Relaxed structures from a DFT study of B on Ge's site next to interstitial H in SiGe (F-43m); an ordered alloy

They can include metastable forms, forms that only their symmetry keeps from distorting, and reference structures, such as a clean host or a free molecule. Many lattices were held, and may come from another functional. Learned potentials proposed many of the starting structures, and made any amorphous part.

A supercell with the defect (1 B, 107 Ge, 1 H and 108 Si atoms, charge -1, net moment 1 μB), relaxed in HSE06:
217
Lattice="-0.0001 0 -16.6403 16.6402 0 0.0001 0 -16.6402 0" pbc="T T T"
Ge 16.637 -16.626 -16.637
Ge 11.105 -11.097 -16.637
Ge 11.071 -0.024 -16.635
H 16.091 -11.647 -16.074
Si 1.288 -9.808 -15.478
Si 1.389 -15.23 -15.269
Si 6.928 -15.248 -15.255
Si 4.144 -12.475 -15.26
Si 9.706 -12.481 -15.253
Si 6.93 -9.708 -15.259
Si 12.5 -9.703 -15.269
Si 4.15 -6.944 -15.27
Si 9.712 -6.939 -15.254
Si 15.259 -6.949 -15.258
Si 1.386 -4.164 -15.259
Si 6.922 -4.17 -15.255
Si 12.485 -4.165 -15.254
Si 4.152 -1.378 -15.255
Si 9.687 -1.406 -15.252
Si 15.254 -1.387 -15.254
Si 12.458 -15.276 -15.244
Si 15.07 -12.656 -15.077
Ge 2.711 -11.068 -13.953
Ge 0.024 -8.386 -13.954
Ge 2.763 -16.625 -13.876
Ge 5.538 -13.856 -13.878
Ge 11.087 -13.871 -13.863
Ge 8.319 -11.092 -13.869
Ge 5.534 -8.322 -13.88
Ge 11.107 -8.329 -13.876
Ge 2.771 -5.56 -13.879
Ge 8.318 -5.552 -13.87
Ge 13.877 -5.557 -13.876
Ge 0.001 -2.775 -13.869
Ge 5.538 -2.774 -13.872
Ge 11.091 -2.784 -13.868
Ge 8.307 -0.003 -13.868
Ge 13.863 -0.007 -13.863
Ge 0.003 -13.907 -13.827
Ge 13.82 -11.084 -13.823
Si 9.696 -15.255 -12.478
Si 15.244 -15.275 -12.459
Si 4.156 -15.246 -12.488
Si 1.389 -12.465 -12.504
Si 6.928 -12.479 -12.486
Si 12.457 -12.49 -12.457
Si 4.121 -9.716 -12.525
Si 9.711 -9.71 -12.482
Si 15.268 -9.703 -12.502
Si 1.376 -6.974 -12.526
Si 6.927 -6.94 -12.488
Si 12.485 -6.938 -12.486
Si 4.153 -4.167 -12.488
Si 9.705 -4.166 -12.479
Si 15.254 -4.165 -12.485
Si 1.384 -1.382 -12.483
Si 6.925 -1.389 -12.48
Si 12.478 -1.396 -12.478
Ge 5.534 -16.638 -11.095
Ge 2.763 -13.858 -11.109
Ge 8.307 -13.865 -11.091
Ge 13.863 -13.871 -11.087
Ge 5.522 -11.091 -11.119
Ge 11.07 -11.098 -11.069
Ge 16.637 -11.097 -11.108
Ge 2.768 -8.325 -11.116
Ge 8.32 -8.324 -11.101
Ge 13.874 -8.33 -11.108
Ge 0.002 -5.571 -11.119
Ge 11.094 -5.557 -11.095
Ge 5.546 -5.547 -11.102
Ge 2.769 -2.773 -11.103
Ge 8.318 -2.775 -11.095
Ge 13.868 -2.785 -11.091
Ge 11.092 -0.002 -11.092
Ge 16.635 -0.022 -11.071
Si 1.384 -15.251 -9.711
Si 6.925 -15.254 -9.705
Si 12.478 -15.256 -9.697
Si 4.152 -12.479 -9.715
Si 9.686 -12.482 -9.687
Si 15.254 -12.48 -9.707
Si 1.385 -9.709 -9.718
Si 6.926 -9.712 -9.722
Si 12.482 -9.709 -9.71
Si 4.156 -6.938 -9.723
Si 9.707 -6.94 -9.707
Si 15.254 -6.941 -9.714
Si 1.381 -4.168 -9.723
Si 6.932 -4.162 -9.709
Si 12.48 -4.168 -9.704
Si 4.152 -1.386 -9.707
Si 9.705 -1.388 -9.705
Si 15.252 -1.405 -9.688
Ge 2.769 -16.631 -8.321
Ge 8.318 -16.638 -8.319
Ge 0.001 -13.864 -8.319
Ge 5.538 -13.862 -8.32
Ge 11.091 -13.866 -8.31
Ge 2.771 -11.092 -8.323
Ge 8.305 -11.091 -8.305
Ge 13.87 -11.092 -8.318
Ge 0.001 -8.322 -8.323
Ge 5.549 -8.319 -8.336
Ge 11.102 -8.324 -8.32
Ge 13.872 -5.555 -8.318
Ge 2.775 -5.544 -8.336
Ge 8.322 -5.547 -8.322
Ge 0.002 -2.788 -8.306
Ge 5.546 -2.771 -8.323
Ge 11.095 -2.775 -8.319
Ge 13.868 -0.003 -8.309
Si 9.705 -15.254 -6.927
Si 4.153 -15.246 -6.927
Si 15.255 -15.249 -6.929
Si 1.386 -12.475 -6.93
Si 6.922 -12.479 -6.923
Si 12.485 -12.48 -6.929
Si 4.166 -9.705 -6.943
Si 9.724 -9.713 -6.925
Si 15.26 -9.709 -6.929
Si 1.39 -6.929 -6.943
Si 6.938 -6.936 -6.937
Si 12.489 -6.943 -6.926
Si 4.158 -4.157 -6.937
Si 9.71 -4.162 -6.931
Si 15.256 -4.173 -6.921
Si 1.381 -1.37 -6.926
Si 6.932 -1.385 -6.932
Si 12.48 -1.39 -6.926
Ge 2.784 -8.311 -5.564
Ge 5.553 -5.542 -5.551
Ge 0.002 -16.615 -5.522
Ge 5.546 -16.632 -5.546
Ge 2.771 -13.855 -5.533
Ge 8.319 -13.863 -5.542
Ge 13.877 -13.858 -5.537
Ge 0.008 -11.087 -5.532
Ge 5.541 -11.089 -5.539
Ge 11.119 -11.092 -5.522
Ge 8.338 -8.319 -5.549
Ge 13.879 -8.325 -5.532
Ge 0.006 -5.558 -5.536
Ge 11.105 -5.548 -5.545
Ge 2.775 -2.757 -5.55
Ge 8.322 -2.771 -5.546
Ge 13.872 -2.775 -5.538
Ge 11.095 0.001 -5.537
Si 6.928 -15.246 -4.154
Si 12.485 -15.248 -4.156
Si 9.712 -12.48 -4.154
Si 1.405 -9.688 -4.166
Si 6.944 -9.704 -4.166
Si 4.167 -6.927 -4.167
Si 9.724 -6.938 -4.156
Si 1.391 -4.151 -4.165
Si 6.938 -4.157 -4.158
Si 12.489 -4.168 -4.151
Si 4.156 -1.371 -4.156
Si 9.707 -1.387 -4.153
Si 15.254 -1.379 -4.152
Si 1.376 -15.208 -4.12
Si 4.149 -12.464 -4.149
Si 15.259 -12.476 -4.145
Si 12.527 -9.719 -4.118
Si 15.269 -6.947 -4.146
Ge 2.768 -16.618 -2.768
Ge 8.32 -16.633 -2.77
Ge 13.875 -16.625 -2.764
Ge 5.535 -13.854 -2.772
Ge 11.107 -13.858 -2.765
Ge 2.762 -11.077 -2.762
Ge 8.323 -11.092 -2.771
Ge 0.013 -8.335 -2.759
Ge 5.565 -8.311 -2.783
Ge 11.116 -8.327 -2.767
Ge 13.879 -5.562 -2.768
Ge 2.784 -5.53 -2.783
Ge 8.338 -5.544 -2.775
Ge 0.001 -2.77 -2.771
Ge 5.549 -2.758 -2.774
Ge 11.102 -2.773 -2.77
Ge 0.024 -13.78 -2.708
Ge 13.955 -11.071 -2.708
Si 9.711 -15.252 -1.384
Si 4.122 -15.209 -1.378
Si 15.268 -15.232 -1.39
Si 6.93 -12.475 -1.386
Si 12.5 -12.464 -1.391
Si 4.167 -9.688 -1.405
Si 9.716 -9.709 -1.385
Si 12.527 -6.976 -1.374
Si 1.405 -6.927 -1.405
Si 6.944 -6.928 -1.39
Si 4.166 -4.151 -1.389
Si 9.724 -4.168 -1.381
Si 15.26 -4.164 -1.385
Si 1.385 -1.376 -1.385
Si 6.926 -1.371 -1.381
Si 12.482 -1.383 -1.384
Si 1.287 -12.257 -1.285
Si 15.479 -9.813 -1.281
B 0.208 -10.891 -0.201
Ge 5.523 -16.615 -0.002
Ge 8.319 -13.865 -0.001
Ge 13.821 -13.91 -0.01
Ge 2.711 -13.781 -0.026
Ge 5.533 -11.086 -0.008
Ge 13.955 -8.386 -0.022
Ge 2.763 -8.331 -0.017
Ge 8.323 -8.322 -0.001
Ge 0.009 -5.561 -0.007
Ge 5.541 -5.554 -0.005
Ge 11.119 -5.571 -0.001
Ge 2.771 -2.77 -0.001
Ge 8.306 -2.789 -0.002
Ge 13.87 -2.775 -0.001
